Relaxed point defects in Y2AlN (Cmcm)

Each is one defect in a periodic cell, named by the atoms that it adds and removes. Nearby atoms may have rearranged, and its site needn't be the most stable one. Unless it was free, the lattice is the bulk crystal's, which may come from another functional.

One interstitial He atom (Al4HeN4Y8, net moment 1.1 μB), relaxed in r2SCAN with the lattice free:
17
Lattice="0.0002 -0.0081 -9.5054 -3.5242 -0.013 -14.258 -1.76 9.3741 0.0066" pbc="T T T"
Al -3.43 0.751 -22.55
N -3.505 3.86 -20.175
Al -3.581 0.745 -17.799
Y -3.562 4.086 -17.794
Y -3.508 7.471 -17.832
N -3.503 3.867 -15.422
Y -3.451 4.094 -13.038
Y -3.502 7.467 -13.007
Y -1.746 2.069 -10.775
Y -1.742 5.56 -10.658
He -1.743 2.992 -8.725
N -1.749 5.664 -8.294
Y -1.746 5.553 -5.927
Al -1.826 8.761 -5.923
Y -1.747 2.128 -5.83
N -1.743 5.726 -3.533
Al -1.653 8.768 -1.163
